Relaxed surfaces of NiAl3Pd3Au2 (I4mm)

Miller indices refer to the conventional cell with roughly a = 3.0 Å, c = 29.5 Å. A slab's termination, or an adsorbate's site, needn't be the most stable one. Unless it was free, the lattice is the bulk crystal's, which may come from another functional.

A (001) slab (3 Al, 2 Au, 1 Ni and 3 Pd atoms), relaxed in r2SCAN with the first 5 atoms held:
9
Lattice="2.9559 0 0 0 2.9559 0 0 0 27.1689" pbc="T T F"
Au 0 0 5.946
Pd 1.478 1.478 7.894
Al 0 0 9.354
Ni 1.478 1.478 10.752
Al 0 0 12.114
Pd 1.478 1.478 13.738
Al 0 0 15.347
Pd 1.478 1.478 16.804
Au 0 0 18.754

A (001) slab with H added as an adsorbate (15 Al, 10 Au, 1 H, 5 Ni and 15 Pd atoms), relaxed in r2SCAN with the first 25 atoms held:
46
Lattice="2.9559 5.9117 0 -5.9117 2.9559 0 0 0 27.1689" pbc="T T F"
Au 0 0 5.946
Au -2.956 2.956 5.946
Au 0 2.956 5.946
Au -2.956 5.912 5.946
Au 0 5.912 5.946
Pd -1.478 1.478 7.894
Pd -4.434 4.434 7.894
Pd -1.478 4.434 7.894
Pd 1.478 4.434 7.894
Pd -1.478 7.39 7.894
Al 0 0 9.354
Al -2.956 2.956 9.354
Al 0 2.956 9.354
Al -2.956 5.912 9.354
Al 0 5.912 9.354
Ni -1.478 1.478 10.752
Ni -4.434 4.434 10.752
Ni -1.478 4.434 10.752
Ni 1.478 4.434 10.752
Ni -1.478 7.39 10.752
Al 0 0 12.114
Al -2.956 2.956 12.114
Al 0 2.956 12.114
Al -2.956 5.912 12.114
Al 0 5.912 12.114
Pd -1.478 1.477 13.694
Pd 1.478 4.435 13.694
Pd -1.478 7.39 13.735
Pd -4.435 4.441 13.757
Pd -1.477 4.426 13.758
Al -2.956 2.944 15.345
Al -2.956 5.924 15.345
Al 0.018 5.913 15.344
Al 2.938 5.911 15.344
Al 0 2.956 15.351
Pd -1.487 1.48 16.835
Pd -4.449 4.431 16.803
Pd -1.463 4.437 16.802
Pd 1.486 4.432 16.835
Pd -1.478 7.39 16.813
Au -5.841 2.954 18.846
Au -2.976 2.982 18.761
Au 0 2.956 18.761
Au -2.936 5.886 18.762
Au -0.071 5.914 18.846
H 1.478 5.913 19.669

A (001) slab with H added as an adsorbate (15 Al, 10 Au, 1 H, 5 Ni and 15 Pd atoms), relaxed in r2SCAN with the first 20 atoms held:
46
Lattice="2.9559 5.9117 0 -5.9117 2.9559 0 0 0 27.1689" pbc="T T F"
Au 0 0 5.925
Au -2.956 2.956 5.925
Au 0 2.956 5.925
Au -2.956 5.912 5.925
Au 0 5.912 5.925
Pd -1.478 1.478 7.876
Pd -4.434 4.434 7.876
Pd -1.478 4.434 7.876
Pd 1.478 4.434 7.876
Pd -1.478 7.39 7.876
Al 0 0 9.333
Al -2.956 2.956 9.333
Al 0 2.956 9.333
Al -2.956 5.912 9.333
Al 0 5.912 9.333
Pd -1.478 1.478 10.949
Pd -4.434 4.434 10.949
Pd -1.478 4.434 10.949
Pd 1.478 4.434 10.949
Pd -1.478 7.39 10.949
Al 0.002 0.003 12.563
Al -2.958 2.96 12.56
Al 0 2.957 12.561
Al -2.954 5.909 12.561
Al -0.002 5.91 12.563
Ni -1.481 1.481 13.933
Ni 1.48 4.433 13.933
Ni -1.478 7.391 13.943
Ni -4.434 4.445 13.955
Ni -1.478 4.426 13.955
Al -0.008 0.004 15.337
Al -2.963 2.953 15.338
Al 0 2.958 15.341
Al -2.95 5.919 15.338
Al 0.008 5.911 15.337
Pd -1.487 1.483 16.829
Pd -4.448 4.438 16.809
Pd -1.465 4.435 16.808
Pd 1.486 4.434 16.829
Pd -1.478 7.392 16.816
Au -5.837 2.956 18.844
Au -2.976 2.983 18.764
Au -0.001 2.96 18.763
Au -2.937 5.892 18.764
Au -0.077 5.918 18.844
H 1.477 5.913 19.653

A (001) slab with H added as an adsorbate (15 Al, 10 Au, 1 H, 5 Ni and 15 Pd atoms), relaxed in r2SCAN with the first 25 atoms held:
46
Lattice="2.9559 5.9117 0 -5.9117 2.9559 0 0 0 27.1689" pbc="T T F"
Au 0 0 5.946
Au -2.956 2.956 5.946
Au 0 2.956 5.946
Au -2.956 5.912 5.946
Au 0 5.912 5.946
Pd -1.478 1.478 7.894
Pd -4.434 4.434 7.894
Pd -1.478 4.434 7.894
Pd 1.478 4.434 7.894
Pd -1.478 7.39 7.894
Al 0 0 9.354
Al -2.956 2.956 9.354
Al 0 2.956 9.354
Al -2.956 5.912 9.354
Al 0 5.912 9.354
Ni -1.478 1.478 10.752
Ni -4.434 4.434 10.752
Ni -1.478 4.434 10.752
Ni 1.478 4.434 10.752
Ni -1.478 7.39 10.752
Al 0 0 12.114
Al -2.956 2.956 12.114
Al 0 2.956 12.114
Al -2.956 5.912 12.114
Al 0 5.912 12.114
Pd -1.481 1.476 13.715
Pd -4.436 4.437 13.715
Pd 1.48 4.431 13.715
Pd -1.475 7.392 13.715
Pd -1.478 4.434 13.788
Al 0 2.937 15.341
Al -2.974 2.956 15.341
Al -2.955 5.93 15.341
Al 0.019 5.911 15.341
Al 0 0 15.365
Pd -1.484 1.472 16.81
Pd -4.44 4.44 16.81
Pd -1.478 4.434 16.791
Pd 1.484 4.428 16.81
Pd -1.472 7.396 16.81
Au -2.932 2.953 18.751
Au 0.003 2.979 18.751
Au -2.959 5.888 18.751
Au -0.024 5.915 18.751
Au 0 0 18.86
H 0 0 20.445

A (001) slab with O added as an adsorbate (15 Al, 10 Au, 5 Ni, 1 O and 15 Pd atoms), relaxed in r2SCAN with the first 25 atoms held:
46
Lattice="2.9559 5.9117 0 -5.9117 2.9559 0 0 0 27.1689" pbc="T T F"
Au 0 0 5.946
Au -2.956 2.956 5.946
Au 0 2.956 5.946
Au -2.956 5.912 5.946
Au 0 5.912 5.946
Pd -1.478 1.478 7.894
Pd -4.434 4.434 7.894
Pd -1.478 4.434 7.894
Pd 1.478 4.434 7.894
Pd -1.478 7.39 7.894
Al 0 0 9.354
Al -2.956 2.956 9.354
Al 0 2.956 9.354
Al -2.956 5.912 9.354
Al 0 5.912 9.354
Ni -1.478 1.478 10.752
Ni -4.434 4.434 10.752
Ni -1.478 4.434 10.752
Ni 1.478 4.434 10.752
Ni -1.478 7.39 10.752
Al 0 0 12.114
Al -2.956 2.956 12.114
Al 0 2.956 12.114
Al -2.956 5.912 12.114
Al 0 5.912 12.114
Pd -1.478 1.478 13.724
Pd -4.44 4.44 13.738
Pd -1.485 4.427 13.738
Pd 1.485 4.44 13.738
Pd -1.471 7.383 13.738
Al -2.964 2.963 15.339
Al 0.007 2.964 15.339
Al -0.007 5.903 15.339
Al -2.948 8.861 15.339
Al -2.956 5.912 15.353
Pd -1.478 1.478 16.759
Pd -4.444 4.425 16.795
Pd -1.47 4.424 16.795
Pd 1.47 4.444 16.795
Pd -1.468 7.398 16.795
Au -2.956 5.912 18.716
Au -3.018 3.003 18.76
Au 0.047 3.018 18.76
Au -0.047 5.85 18.76
Au -2.894 8.82 18.76
O -1.478 1.478 19.502

A (001) slab with O added as an adsorbate (15 Al, 10 Au, 5 Ni, 1 O and 15 Pd atoms), relaxed in r2SCAN with the first 20 atoms held:
46
Lattice="2.9559 5.9117 0 -5.9117 2.9559 0 0 0 27.1689" pbc="T T F"
Au 0 0 5.925
Au -2.956 2.956 5.925
Au 0 2.956 5.925
Au -2.956 5.912 5.925
Au 0 5.912 5.925
Pd -1.478 1.478 7.876
Pd -4.434 4.434 7.876
Pd -1.478 4.434 7.876
Pd 1.478 4.434 7.876
Pd -1.478 7.39 7.876
Al 0 0 9.333
Al -2.956 2.956 9.333
Al 0 2.956 9.333
Al -2.956 5.912 9.333
Al 0 5.912 9.333
Pd -1.478 1.478 10.949
Pd -4.434 4.434 10.949
Pd -1.478 4.434 10.949
Pd 1.478 4.434 10.949
Pd -1.478 7.39 10.949
Al -5.909 2.955 12.561
Al -2.955 2.958 12.561
Al -0.001 2.953 12.561
Al -2.958 5.913 12.561
Al 0 5.912 12.559
Ni -1.47 1.469 13.942
Ni -1.486 4.443 13.942
Ni 1.469 4.426 13.942
Ni -1.469 7.398 13.942
Ni -4.434 4.434 13.968
Al -2.942 2.95 15.334
Al -0.014 2.962 15.334
Al -2.95 5.925 15.334
Al 0 5.912 15.339
Al 2.95 5.898 15.334
Pd -1.461 1.479 16.791
Pd -4.434 4.434 16.778
Pd -1.495 4.433 16.791
Pd 1.479 4.416 16.791
Pd -1.479 7.407 16.791
Au 0 5.912 18.722
Au -2.874 2.875 18.762
Au -0.082 3.036 18.762
Au 2.875 5.83 18.762
Au -2.875 5.993 18.762
O -4.434 4.434 19.35

A (001) slab with O added as an adsorbate (15 Al, 10 Au, 5 Ni, 1 O and 15 Pd atoms), relaxed in r2SCAN with the first 25 atoms held:
46
Lattice="2.9559 5.9117 0 -5.9117 2.9559 0 0 0 27.1689" pbc="T T F"
Au 0 0 5.946
Au -2.956 2.956 5.946
Au 0 2.956 5.946
Au -2.956 5.912 5.946
Au 0 5.912 5.946
Pd -1.478 1.478 7.894
Pd -4.434 4.434 7.894
Pd -1.478 4.434 7.894
Pd 1.478 4.434 7.894
Pd -1.478 7.39 7.894
Al 0 0 9.354
Al -2.956 2.956 9.354
Al 0 2.956 9.354
Al -2.956 5.912 9.354
Al 0 5.912 9.354
Ni -1.478 1.478 10.752
Ni -4.434 4.434 10.752
Ni -1.478 4.434 10.752
Ni 1.478 4.434 10.752
Ni -1.478 7.39 10.752
Al 0 0 12.114
Al -2.956 2.956 12.114
Al 0 2.956 12.114
Al -2.956 5.912 12.114
Al 0 5.912 12.114
Pd -1.478 1.478 13.719
Pd -4.432 4.433 13.724
Pd -1.48 7.39 13.724
Pd -1.475 4.443 13.751
Pd 1.476 4.425 13.751
Al 0 2.94 15.345
Al -5.906 2.958 15.339
Al -2.962 2.954 15.339
Al -0.001 5.928 15.344
Al -2.956 5.912 15.365
Pd -1.477 1.477 16.793
Pd -4.439 4.423 16.806
Pd -1.487 4.419 16.78
Pd 1.486 4.449 16.779
Pd -1.472 7.4 16.806
Au 0.004 2.985 18.716
Au -2.957 5.911 18.701
Au -0.004 5.883 18.716
Au -2.799 2.935 18.858
Au 2.799 5.931 18.858
O -4.434 2.942 20.036
